Relaxed structures from a DFT study of O on N's site in Si3N4 (P63/m)

They can include metastable forms and reference structures, such as a clean host or a free molecule. Learned potentials proposed many of the starting structures, and made any amorphous part.

A periodic cell (N95OSi72, net moment 1 μB), relaxed in HSE06:
168
Lattice="0 -13.173 0 11.4082 -6.5865 0 -3.8027 6.5865 11.6245" pbc="T T T"
N 8.619 -15.361 0.716
Si 5.385 -14.678 0.729
Si 10.012 -14.321 0.723
N 5.195 -12.957 0.738
N 1.385 -11.182 0.734
N 8.974 -11.2 0.728
Si 7.38 -10.512 0.73
Si -0.188 -10.448 0.735
N 7.582 -8.796 0.733
N 0.004 -8.745 0.73
N 4.817 -8.75 0.725
Si 1.6 -8.088 0.726
Si 6.222 -7.73 0.722
N 1.422 -6.369 0.722
N 9.141 -6.447 0.734
N 5.166 -4.622 0.73
Si 3.588 -3.904 0.727
N 1.007 -2.17 0.727
N 3.796 -2.189 0.728
Si 2.414 -1.148 0.725
Si 9.181 -8.179 0.759
Si 9.014 -5.44 2.132
N 7.615 -4.41 2.134
N 10.398 -17.563 2.169
Si 7.816 -15.862 2.169
N 6.231 -15.146 2.175
N 2.389 -13.374 2.181
N 9.982 -13.378 2.178
Si 5.176 -12.015 2.193
Si 9.813 -11.651 2.182
Si 2.213 -11.647 2.185
N 3.802 -10.969 2.19
N 6.583 -11.003 2.188
Si 4.014 -9.254 2.181
N 10.02 -8.63 2.202
N 2.43 -8.548 2.179
N 6.205 -6.794 2.18
Si 1.387 -5.433 2.18
Si 6.018 -5.07 2.174
N 0.003 -4.404 2.179
N 2.781 -4.404 2.181
Si 0.215 -2.692 2.186
N 8.624 -15.359 3.624
Si 5.397 -14.693 3.63
Si 10.023 -14.33 3.629
N 5.209 -12.968 3.644
N 1.377 -11.199 3.637
N 8.976 -11.208 3.636
Si -0.21 -10.496 3.631
Si 7.393 -10.5 3.639
N 0 -8.779 3.632
N 4.822 -8.761 3.635
N 7.605 -8.784 3.639
Si 1.592 -8.107 3.634
Si 9.199 -8.112 3.637
Si 6.227 -7.744 3.634
N 1.412 -6.382 3.632
N 9.031 -6.382 3.609
N 5.182 -4.617 3.627
Si 3.595 -3.91 3.631
N 1.02 -2.177 3.634
N 3.804 -2.194 3.631
Si 2.423 -1.154 3.632
Si 5.186 -12.024 5.106
Si 2.213 -11.653 5.089
N 3.805 -10.981 5.1
N 6.586 -10.998 5.092
Si 4.015 -9.265 5.089
N 2.43 -8.559 5.086
N -1.414 -6.794 5.083
N 6.195 -6.795 5.087
Si 1.381 -5.432 5.083
Si 8.991 -5.436 5.067
Si -1.593 -5.068 5.085
Si 6.014 -5.07 5.082
N 0 -4.392 5.084
N 2.785 -4.412 5.082
N 7.607 -4.396 5.072
Si 0.212 -2.675 5.088
Si 7.818 -2.68 5.079
N -1.373 -1.971 5.091
N 6.234 -1.971 5.08
N 2.394 -0.205 5.087
N -1.016 2.175 5.082
N 8.626 -15.353 6.534
N 1.379 -11.202 6.543
N 8.98 -11.2 6.537
Si -0.209 -10.497 6.535
Si 7.394 -10.496 6.543
N 0.001 -8.781 6.537
N 4.82 -8.771 6.545
N 7.605 -8.779 6.541
Si 1.594 -8.108 6.539
Si 9.197 -8.105 6.539
Si -1.381 -7.742 6.537
Si 6.22 -7.744 6.541
N 1.406 -6.383 6.536
N 9.018 -6.38 6.528
N 5.175 -4.622 6.532
Si 3.592 -3.913 6.534
N 1.021 -2.173 6.54
N 3.804 -2.197 6.533
Si 5.398 -1.526 6.533
Si 2.425 -1.155 6.539
N 5.228 -12.969 6.564
Si 5.211 -12.027 8.04
N 3.813 -10.996 8.036
N 6.594 -10.976 8.004
Si 4.014 -9.275 8
N 2.428 -8.561 7.995
N -1.415 -6.788 7.989
N 6.179 -6.792 7.992
Si 1.374 -5.428 7.985
Si -1.59 -5.061 7.988
Si 6.01 -5.065 7.987
N 0 -4.383 7.986
N 2.781 -4.417 7.985
N 7.608 -4.405 7.988
Si 0.212 -2.667 7.993
Si 7.821 -2.692 7.983
N -1.373 -1.961 7.993
N 6.218 -2.043 7.968
N 2.403 -0.207 7.993
Si -2.416 1.153 7.982
Si 2.215 1.517 7.996
N -1.021 2.182 7.986
Si 7.417 -10.448 9.438
N -0.007 -8.776 9.44
N 7.609 -8.745 9.442
Si 1.582 -8.093 9.441
Si -1.389 -7.734 9.444
Si 6.209 -7.734 9.447
N 1.392 -6.371 9.438
N -2.418 -4.596 9.439
N 5.171 -4.613 9.441
Si 3.577 -3.926 9.442
N 1.015 -2.163 9.449
N 3.779 -2.209 9.439
Si 5.378 -1.593 9.412
Si -2.203 -1.501 9.445
N 5.338 0.139 9.438
N -2.381 0.218 9.442
N 1.363 1.965 9.44
Si -0.215 2.682 9.44
N -2.796 4.416 9.442
N 4.816 -8.774 9.454
Si 2.419 -1.143 9.451
Si 6.201 -12.603 10.898
N 6.617 -10.926 10.899
O 3.638 -10.847 10.897
Si 3.984 -9.245 10.897
N 2.421 -8.497 10.898
N -1.404 -6.784 10.897
N 6.178 -6.785 10.897
Si 1.367 -5.432 10.9
Si -1.597 -5.058 10.899
Si 6.007 -5.059 10.897
N -0.004 -4.382 10.9
N 2.777 -4.422 10.898
N 7.602 -4.392 10.896
Si 0.207 -2.668 10.899
Si 7.814 -2.678 10.897
N -1.375 -1.96 10.898
N 6.192 -2.032 10.898
N 2.412 -0.179 10.898
Si -2.419 1.164 10.895
Si 2.198 1.54 10.897
N -1.023 2.191 10.896

A periodic cell (N95OSi72, charge +1), relaxed in HSE06:
168
Lattice="0 -13.173 0 11.4082 -6.5865 0 -3.8027 6.5865 11.6245" pbc="T T T"
N 8.615 -15.338 0.726
Si 5.457 -14.666 0.726
Si 10.03 -14.325 0.726
N 5.183 -12.982 0.726
N 1.37 -11.217 0.726
N 8.981 -11.201 0.727
Si -0.214 -10.498 0.726
Si 7.395 -10.498 0.727
N 0 -8.782 0.727
N 4.823 -8.763 0.727
N 7.606 -8.782 0.726
Si 1.593 -8.11 0.726
Si 9.197 -8.107 0.727
Si 6.225 -7.742 0.727
N 1.423 -6.378 0.726
N 9.013 -6.382 0.727
N 5.18 -4.585 0.726
Si 3.584 -3.98 0.726
N 1.045 -2.194 0.726
O 3.803 -2.196 0.726
Si 2.367 -1.114 0.726
N 10.386 -17.581 2.179
Si 7.823 -15.854 2.18
N 6.213 -15.158 2.176
N 2.415 -13.387 2.176
N 10.004 -13.377 2.179
Si 5.181 -12.014 2.188
Si 9.813 -11.653 2.18
Si 2.213 -11.645 2.18
N 3.803 -10.978 2.176
N 6.587 -11.007 2.176
Si 4.015 -9.258 2.18
N 2.427 -8.562 2.179
N 10.041 -8.552 2.176
N 6.188 -6.788 2.176
Si 1.373 -5.435 2.18
Si 8.988 -5.435 2.18
Si 6.019 -5.066 2.188
N 0 -4.391 2.176
N 2.781 -4.388 2.176
N 7.605 -4.391 2.176
Si 0.209 -2.679 2.188
N 8.616 -15.341 3.629
Si 5.392 -14.689 3.642
Si 10.028 -14.326 3.632
N 5.211 -12.969 3.633
N 1.372 -11.214 3.629
N 8.98 -11.202 3.632
Si -0.213 -10.499 3.632
Si 7.394 -10.499 3.632
N 0 -8.782 3.634
N 4.822 -8.763 3.632
N 7.606 -8.782 3.624
Si 1.593 -8.108 3.632
Si 9.198 -8.107 3.632
Si 6.225 -7.741 3.632
N 1.42 -6.378 3.629
N 9.014 -6.382 3.632
N 5.177 -4.615 3.633
Si 3.597 -3.912 3.642
N 1.02 -2.176 3.633
N 3.803 -2.196 3.595
Si 2.419 -1.159 3.642
Si 5.184 -12.016 5.09
Si 2.212 -11.653 5.085
N 3.803 -10.978 5.083
N 6.587 -10.998 5.085
Si 4.015 -9.261 5.086
N 2.427 -8.559 5.084
N -1.406 -6.792 5.084
N 6.196 -6.792 5.085
Si 1.381 -5.431 5.085
Si 8.986 -5.433 5.086
Si -1.592 -5.066 5.086
Si 6.015 -5.069 5.09
N 0.001 -4.391 5.083
N 2.784 -4.407 5.085
N 7.605 -4.391 5.083
Si 0.208 -2.675 5.09
Si 7.816 -2.675 5.085
N -1.375 -1.97 5.085
N 6.227 -1.973 5.085
N 2.398 -0.207 5.085
N -1.02 2.177 5.084
N 8.623 -15.346 6.537
N 5.212 -12.968 6.54
N 1.374 -11.205 6.537
N 8.98 -11.205 6.539
Si -0.211 -10.498 6.536
Si 7.394 -10.498 6.539
N 0 -8.782 6.548
N 4.82 -8.761 6.539
N 7.605 -8.782 6.537
Si 1.592 -8.107 6.536
Si 9.197 -8.107 6.539
Si -1.381 -7.741 6.536
Si 6.225 -7.741 6.539
N 1.412 -6.381 6.537
N 9.016 -6.381 6.539
N 5.177 -4.617 6.54
Si 3.593 -3.912 6.541
N 1.019 -2.175 6.54
N 3.803 -2.196 6.531
Si 5.394 -1.519 6.541
Si 2.421 -1.156 6.541
Si 5.184 -12.018 7.993
N 3.802 -10.977 7.994
N 6.586 -10.996 7.992
Si 4.014 -9.262 7.99
N 2.425 -8.56 7.992
N -1.405 -6.794 7.992
N 6.198 -6.792 7.992
Si 1.381 -5.43 7.987
Si -1.591 -5.066 7.99
Si 6.014 -5.067 7.993
N 0 -4.391 7.994
N 2.784 -4.411 7.993
N 7.606 -4.391 7.994
Si 0.211 -2.674 7.993
Si 7.814 -2.676 7.987
N -1.375 -1.972 7.992
N 6.23 -1.97 7.993
N 2.394 -0.206 7.993
Si -2.422 1.155 7.99
Si 2.213 1.518 7.987
N -1.02 2.18 7.992
Si 7.393 -10.498 9.444
N 4.814 -8.754 9.448
N 7.605 -8.782 9.445
Si 1.59 -8.103 9.435
Si -1.383 -7.745 9.435
Si 6.226 -7.74 9.444
N 1.409 -6.382 9.443
N -2.431 -4.627 9.448
N 5.178 -4.615 9.446
Si 3.592 -3.913 9.446
N 1.02 -2.176 9.446
Si -2.21 -1.522 9.444
Si 5.395 -1.52 9.446
Si 2.421 -1.154 9.446
N -2.383 0.208 9.448
N 5.211 0.205 9.446
N 1.374 1.971 9.444
Si -0.206 2.674 9.435
N -2.783 4.411 9.444
N 0 -8.782 9.482
N 3.803 -2.196 9.45
Si 5.186 -12.021 10.898
N 3.802 -10.978 10.901
N 6.583 -10.994 10.898
Si 4.02 -9.267 10.897
N 2.41 -8.571 10.901
N -1.388 -6.8 10.901
N 6.201 -6.791 10.898
Si 1.378 -5.428 10.889
Si -1.59 -5.058 10.897
Si 6.01 -5.067 10.898
N 0 -4.392 10.901
N 2.784 -4.42 10.901
N 7.606 -4.39 10.901
Si 0.212 -2.672 10.898
Si 7.815 -2.679 10.889
N -1.376 -1.975 10.898
N 6.239 -1.966 10.901
N 2.386 -0.201 10.901
Si -2.43 1.152 10.897
Si 2.216 1.521 10.889
N -1.022 2.198 10.901

A periodic cell (N95OSi72, charge -3), relaxed in HSE06:
168
Lattice="0 -13.173 0 11.4082 -6.5865 0 -3.8027 6.5865 11.6245" pbc="T T T"
N 9.019 -6.38 0.648
N 8.622 -15.351 0.721
Si 5.396 -14.695 0.725
Si 10.025 -14.327 0.732
N 5.218 -12.969 0.731
N 1.373 -11.209 0.725
N 8.974 -11.205 0.737
Si -0.209 -10.491 0.723
Si 7.394 -10.493 0.734
N 0.001 -8.775 0.726
N 4.821 -8.772 0.733
N 7.605 -8.777 0.717
Si 1.597 -8.108 0.741
Si 9.203 -8.104 0.712
Si 6.218 -7.742 0.726
N 5.175 -4.612 0.716
Si 3.589 -3.908 0.721
N 1.022 -2.177 0.725
N 3.805 -2.191 0.735
Si 2.421 -1.155 0.721
N 1.421 -6.384 0.799
Si 8.986 -5.424 2.09
N 7.597 -4.387 2.129
N 10.391 -17.581 2.163
Si 7.819 -15.852 2.176
N 6.238 -15.136 2.177
N 2.397 -13.379 2.175
N 9.986 -13.385 2.188
Si 5.188 -12.016 2.184
Si 2.202 -11.652 2.186
Si 9.816 -11.655 2.192
N 3.801 -10.984 2.183
N 6.586 -10.994 2.183
Si 4.009 -9.263 2.19
N 2.421 -8.569 2.199
N 10.034 -8.58 2.151
N 6.166 -6.79 2.171
Si 1.386 -5.436 2.231
Si 6.01 -5.066 2.17
N 0.004 -4.4 2.195
N 2.785 -4.403 2.184
Si 0.211 -2.681 2.182
N 8.939 -6.426 3.431
N 8.626 -15.377 3.629
Si 5.413 -14.69 3.639
N 5.251 -12.958 3.64
N 1.375 -11.209 3.642
N 8.977 -11.197 3.631
Si 7.399 -10.484 3.64
N -0.014 -8.801 3.626
N 4.822 -8.763 3.632
N 7.597 -8.782 3.604
Si 9.202 -8.116 3.634
Si 6.227 -7.739 3.633
N 5.171 -4.608 3.617
Si 3.593 -3.897 3.632
N 1.039 -2.195 3.623
N 3.819 -2.185 3.622
Si 2.424 -1.165 3.628
Si 10.021 -14.336 3.655
Si -0.243 -10.525 3.678
Si 1.578 -8.128 3.665
N 1.413 -6.391 3.667
Si 8.896 -5.635 4.975
N -1.087 2.04 5.034
Si 5.235 -11.991 5.092
Si 2.246 -11.664 5.082
N 3.831 -10.977 5.082
N 6.612 -10.943 5.105
Si 4.015 -9.249 5.096
N 2.433 -8.564 5.098
N -1.457 -6.788 5.085
N 6.147 -6.784 5.075
Si 1.384 -5.424 5.114
Si -1.597 -5.064 5.097
Si 5.99 -5.067 5.082
N -0.002 -4.391 5.081
N 2.791 -4.397 5.08
N 7.583 -4.442 5.053
Si 0.174 -2.653 5.091
Si 7.839 -2.734 5.092
N 6.244 -1.994 5.079
N -1.362 -1.922 5.061
N 2.422 -0.22 5.074
N 8.608 -15.372 6.536
N 5.26 -12.965 6.525
N 1.419 -11.258 6.535
N 8.986 -11.179 6.54
Si 7.471 -10.327 6.535
N 4.83 -8.753 6.54
N -0.001 -8.736 6.542
N 7.679 -8.633 6.535
Si 1.519 -8.133 6.546
Si -1.341 -7.797 6.539
Si 6.258 -7.736 6.539
N 5.161 -4.61 6.54
Si 3.58 -3.896 6.544
N 1.064 -2.256 6.54
N 3.815 -2.183 6.539
Si 5.417 -1.526 6.532
Si 2.405 -1.166 6.538
Si -1.981 -0.844 6.537
O -0.438 0.021 6.536
Si -0.294 1.641 6.536
N 1.476 -6.356 6.553
Si 5.237 -11.989 7.956
N 3.832 -10.975 7.979
N 6.614 -10.94 7.964
Si 4.015 -9.247 7.984
N 2.433 -8.561 7.995
N -1.456 -6.788 7.993
N 6.148 -6.784 8.002
Si 1.383 -5.424 7.993
Si -1.597 -5.064 7.983
Si 5.99 -5.067 7.998
N -0.002 -4.392 8.011
N 2.791 -4.399 8.009
N 7.583 -4.441 8.024
Si 0.174 -2.654 7.988
Si 7.838 -2.734 7.98
N 6.243 -1.996 7.984
N -1.361 -1.921 8.013
N 2.42 -0.22 8.001
Si 2.246 1.51 7.988
N -1.088 2.041 8.037
Si -2.512 0.953 8.099
Si 7.402 -10.48 9.431
N 4.822 -8.759 9.447
Si 1.577 -8.126 9.428
Si -1.387 -7.75 9.423
Si 6.23 -7.737 9.446
N 1.411 -6.39 9.449
Si -2.204 -1.529 9.441
Si 5.413 -1.518 9.423
Si 2.421 -1.166 9.446
N 5.253 0.215 9.4
N 1.376 1.968 9.427
Si -0.244 2.648 9.393
N -2.781 4.383 9.442
N -0.014 -8.801 9.457
N 7.6 -8.779 9.464
N -2.429 -4.611 9.45
N 5.168 -4.61 9.463
Si 3.59 -3.9 9.456
N 1.039 -2.2 9.457
N 3.817 -2.186 9.457
N -2.467 0.161 9.641
Si 5.194 -12.01 10.845
N 3.802 -10.979 10.87
N 6.59 -10.986 10.885
Si 4.011 -9.26 10.888
N 2.423 -8.56 10.897
N -1.417 -6.799 10.891
N 6.17 -6.79 10.909
Si 1.382 -5.439 10.896
Si -1.594 -5.07 10.892
Si 6.011 -5.066 10.909
N 0.002 -4.403 10.909
N 2.782 -4.411 10.908
N 7.598 -4.387 10.946
Si 0.209 -2.684 10.899
Si 7.819 -2.679 10.895
N -1.374 -1.996 10.924
N 6.237 -1.968 10.882
N 2.388 -0.205 10.897
Si 2.203 1.523 10.881
N -1.019 2.179 10.906
Si -2.423 1.161 10.984

A periodic cell (N95OSi72, charge -2, net moment 1 μB), relaxed in HSE06:
168
Lattice="0 -13.173 0 11.4082 -6.5865 0 -3.8027 6.5865 11.6245" pbc="T T T"
Si 7.585 -10.5 0.648
N 7.59 -8.712 0.633
N 8.624 -15.349 0.73
Si 5.388 -14.682 0.721
Si 10.027 -14.304 0.725
N 5.175 -12.969 0.703
N 1.356 -11.212 0.736
Si -0.221 -10.487 0.724
N 0 -8.778 0.725
N 4.799 -8.735 0.719
Si 1.583 -8.09 0.729
Si 9.188 -8.071 0.744
Si 6.216 -7.73 0.702
N 1.382 -6.366 0.737
N 8.994 -6.338 0.722
N 5.17 -4.61 0.719
Si 3.577 -3.916 0.721
N 1.036 -2.184 0.724
N 3.803 -2.2 0.727
Si 2.423 -1.158 0.732
O 8.844 -10.364 1.757
Si 5.198 -12 2.148
Si 9.824 -11.636 2.148
N 6.596 -11.034 2.091
N 10.386 -17.572 2.186
Si 7.817 -15.834 2.183
N 6.233 -15.126 2.174
N 2.392 -13.381 2.186
N 10.004 -13.402 2.202
Si 2.211 -11.655 2.181
N 3.794 -10.972 2.172
Si 4.018 -9.257 2.17
N 2.427 -8.549 2.179
N 10.15 -8.326 2.192
N 6.194 -6.788 2.17
Si 1.364 -5.408 2.19
Si 8.978 -5.412 2.181
Si 6.011 -5.068 2.172
N 2.794 -4.417 2.181
N 7.595 -4.374 2.181
N 0.017 -4.346 2.232
Si 0.219 -2.633 2.191
Si 7.538 -10.543 3.488
N 8.624 -15.351 3.648
Si 5.401 -14.674 3.628
N 5.206 -12.958 3.612
N 1.377 -11.213 3.639
Si -0.206 -10.501 3.639
N 0.011 -8.793 3.648
N 4.832 -8.756 3.62
N 7.655 -8.784 3.606
Si 1.595 -8.103 3.633
Si 9.226 -8.062 3.625
Si 6.264 -7.765 3.613
N 1.415 -6.378 3.637
N 8.985 -6.345 3.646
N 5.182 -4.617 3.627
Si 3.598 -3.91 3.629
N 3.816 -2.193 3.631
Si 2.435 -1.155 3.641
Si 10.034 -14.333 3.654
N 1.048 -2.182 3.655
N 9.002 -11.407 3.758
N 6.62 -10.977 5.02
Si 5.229 -11.992 5.054
Si 2.23 -11.655 5.085
N 3.817 -10.975 5.078
Si 4.031 -9.261 5.072
N 2.438 -8.558 5.084
N -1.336 -6.849 5.141
N 6.211 -6.804 5.069
Si 1.391 -5.433 5.092
Si 8.976 -5.419 5.097
Si 6.014 -5.079 5.079
N 0.013 -4.402 5.133
N 2.794 -4.412 5.081
N 7.598 -4.382 5.096
Si 0.219 -2.687 5.092
Si 7.815 -2.67 5.097
N 6.237 -1.954 5.085
N -1.352 -1.949 5.083
N 2.405 -0.205 5.092
N -1.016 2.173 5.094
Si -1.567 -5.134 5.151
N 5.225 -12.954 6.518
N 1.382 -11.215 6.535
Si -0.203 -10.518 6.548
Si 7.406 -10.513 6.488
N 4.826 -8.762 6.532
N 7.62 -8.793 6.522
Si 1.602 -8.113 6.54
Si 9.203 -8.107 6.533
Si 6.241 -7.752 6.525
N 1.424 -6.389 6.542
N 9.011 -6.38 6.542
N 5.18 -4.63 6.524
Si 3.601 -3.915 6.537
N 1.023 -2.176 6.547
N 3.811 -2.194 6.53
Si 5.398 -1.506 6.538
Si 2.427 -1.158 6.542
N 8.627 -15.36 6.556
N 8.987 -11.229 6.578
N 0.02 -8.81 6.573
Si -1.361 -7.777 6.575
Si 5.189 -12.014 7.976
N 3.801 -10.979 7.982
N 6.587 -10.991 7.966
Si 4.019 -9.264 7.986
N 2.433 -8.56 7.995
N -1.401 -6.807 8.015
N 6.213 -6.808 7.973
Si 1.386 -5.428 7.991
Si -1.593 -5.08 8.019
Si 6.004 -5.082 7.998
N -0.004 -4.395 8.008
N 2.774 -4.399 7.974
N 7.598 -4.393 7.987
Si 0.21 -2.677 7.997
Si 7.807 -2.682 8.006
N -1.374 -1.962 7.994
N 6.232 -1.955 7.995
N 2.393 -0.205 7.99
Si -2.438 1.152 8
Si 2.212 1.518 7.992
N -1.022 2.16 7.994
Si 7.386 -10.494 9.428
N 4.822 -8.77 9.435
N 7.605 -8.785 9.43
Si 1.585 -8.105 9.444
Si 6.222 -7.735 9.442
N 1.395 -6.384 9.437
N 5.156 -4.659 9.403
Si 3.602 -3.929 9.447
N 1.007 -2.164 9.444
N 3.8 -2.194 9.416
Si -2.22 -1.511 9.447
Si 2.422 -1.159 9.444
N 5.205 0.216 9.436
N 1.365 1.983 9.435
N -0.006 -8.79 9.459
Si -1.39 -7.751 9.465
N -2.444 -4.629 9.457
Si 5.385 -1.517 9.455
N -2.418 0.212 9.454
Si -0.23 2.668 9.453
N -2.79 4.403 9.456
Si 5.172 -12.003 10.89
N 3.791 -10.962 10.885
N 6.578 -10.984 10.888
Si 4.016 -9.248 10.896
N 2.427 -8.549 10.895
N -1.418 -6.793 10.908
N 6.174 -6.813 10.884
Si 1.373 -5.41 10.886
Si -1.608 -5.069 10.91
N -0.029 -4.386 10.9
N 2.724 -4.369 10.864
N 7.53 -4.375 10.91
Si 0.204 -2.673 10.898
Si 7.793 -2.687 10.912
N -1.384 -1.959 10.899
N 6.235 -1.926 10.912
N 2.359 -0.183 10.876
Si -2.504 1.179 10.908
Si 2.201 1.533 10.888
N -1.05 2.169 10.899
Si 5.83 -5.056 11.062

A periodic cell (N95OSi72, charge +1), relaxed in HSE06:
168
Lattice="0 -13.173 0 11.4082 -6.5865 0 -3.8027 6.5865 11.6245" pbc="T T T"
N 8.633 -15.374 0.722
Si 5.395 -14.697 0.734
Si 10.041 -14.328 0.726
N 5.225 -12.975 0.722
N 1.372 -11.211 0.722
N 8.987 -11.201 0.725
Si -0.204 -10.497 0.734
Si 7.399 -10.504 0.725
N 0.005 -8.786 0.722
N 4.827 -8.756 0.722
N 7.611 -8.784 0.722
Si 1.6 -8.109 0.725
Si 9.201 -8.118 0.726
Si 6.233 -7.748 0.734
N 1.41 -6.385 0.725
N 8.998 -6.376 0.722
N 5.201 -4.605 0.722
Si 3.591 -3.909 0.726
N 1.028 -2.182 0.725
N 3.809 -2.198 0.722
Si 2.425 -1.155 0.725
N 7.611 -4.394 2.141
N 10.394 -17.587 2.18
Si 7.817 -15.85 2.188
N 6.237 -15.147 2.18
N 2.4 -13.381 2.177
N 9.994 -13.384 2.175
Si 5.189 -12.022 2.177
Si 2.216 -11.656 2.177
Si 9.821 -11.654 2.179
N 3.808 -10.98 2.173
N 6.591 -11 2.177
Si 4.019 -9.263 2.177
N 2.433 -8.561 2.177
N 10.042 -8.549 2.175
N 6.202 -6.794 2.18
Si 1.385 -5.436 2.179
Si 8.994 -5.431 2.188
Si 6.021 -5.073 2.188
N 0.005 -4.394 2.178
N 2.797 -4.422 2.175
Si 0.218 -2.678 2.179
N 8.631 -15.356 3.631
Si 5.398 -14.695 3.636
Si 10.033 -14.331 3.633
N 5.217 -12.97 3.63
N 1.381 -11.206 3.63
N 8.986 -11.204 3.631
Si -0.203 -10.5 3.636
Si 7.4 -10.502 3.63
N 0.005 -8.785 3.629
N 4.827 -8.765 3.63
N 7.611 -8.784 3.629
Si 1.597 -8.109 3.63
Si 9.202 -8.11 3.633
Si 6.23 -7.746 3.636
N 1.413 -6.384 3.631
N 9.015 -6.383 3.631
N 5.186 -4.616 3.631
Si 3.597 -3.914 3.633
N 1.025 -2.18 3.631
N 3.809 -2.199 3.629
Si 2.427 -1.158 3.63
Si 5.189 -12.02 5.082
Si 2.217 -11.657 5.082
N 3.808 -10.98 5.092
N 6.592 -11 5.083
Si 4.018 -9.264 5.082
N 2.433 -8.56 5.083
N -1.406 -6.795 5.084
N 6.199 -6.795 5.086
Si 1.386 -5.435 5.084
Si 8.992 -5.435 5.087
Si -1.586 -5.069 5.084
Si 6.019 -5.069 5.087
N 0.005 -4.394 5.086
N 2.791 -4.415 5.084
N 7.611 -4.394 5.075
Si 0.217 -2.678 5.084
Si 7.822 -2.678 5.087
N -1.369 -1.971 5.084
N 6.237 -1.971 5.086
N 2.399 -0.208 5.083
N -1.012 2.17 5.086
N 8.631 -15.354 6.539
N 5.213 -12.969 6.538
N 1.384 -11.203 6.538
N 8.986 -11.206 6.538
Si -0.205 -10.501 6.538
Si 7.402 -10.501 6.533
N 0.006 -8.785 6.54
N 4.827 -8.769 6.538
N 7.61 -8.785 6.54
Si 1.596 -8.108 6.533
Si 9.203 -8.11 6.537
Si -1.375 -7.743 6.537
Si 6.23 -7.745 6.538
N 1.415 -6.384 6.538
N 9.017 -6.384 6.539
N 5.184 -4.617 6.539
Si 3.596 -3.915 6.537
N 1.024 -2.178 6.538
N 3.808 -2.198 6.54
Si 5.399 -1.523 6.538
Si 2.426 -1.16 6.533
Si 5.192 -12.017 7.981
N 3.808 -10.98 8.028
N 6.591 -11 7.99
Si 4.014 -9.264 7.981
N 2.434 -8.561 7.99
N -1.403 -6.794 7.991
N 6.191 -6.798 7.994
Si 1.386 -5.435 7.991
Si -1.587 -5.069 7.991
Si 6.018 -5.068 7.991
N 0.005 -4.394 7.999
N 2.788 -4.413 7.991
N 7.611 -4.394 7.989
Si 0.217 -2.677 7.991
Si 7.824 -2.677 7.991
N -1.369 -1.974 7.991
N 6.239 -1.962 7.994
N 2.4 -0.207 7.99
Si -2.417 1.15 7.991
Si 2.219 1.513 7.981
N -1.005 2.165 7.994
Si 7.402 -10.497 9.435
N 0.006 -8.785 9.447
N 4.83 -8.788 9.447
N 7.61 -8.785 9.447
Si 1.592 -8.11 9.435
Si -1.377 -7.741 9.443
Si 6.238 -7.741 9.443
N 1.423 -6.389 9.447
N -2.431 -4.624 9.447
N 5.184 -4.614 9.444
Si 3.596 -3.918 9.443
N 1.024 -2.169 9.447
N 3.808 -2.198 9.447
Si -2.202 -1.523 9.443
Si 5.398 -1.531 9.443
Si 2.43 -1.162 9.435
N -2.393 0.201 9.444
N 5.196 0.211 9.447
N 1.398 1.982 9.447
Si -0.212 2.678 9.443
N -2.775 4.405 9.445
Si 5.244 -12.062 10.897
O 3.808 -10.98 10.897
N 6.565 -10.982 10.897
Si 4.027 -9.196 10.897
N 2.431 -8.592 10.897
N -1.402 -6.794 10.896
N 6.188 -6.798 10.897
Si 1.386 -5.434 10.896
Si -1.586 -5.069 10.896
Si 6.018 -5.066 10.897
N 0.005 -4.394 10.897
N 2.788 -4.413 10.896
N 7.611 -4.394 10.896
Si 0.216 -2.678 10.896
Si 7.825 -2.678 10.897
N -1.37 -1.975 10.896
N 6.241 -1.959 10.897
N 2.428 -0.194 10.897
Si -2.419 1.149 10.897
Si 2.154 1.49 10.897
N -1.004 2.162 10.897
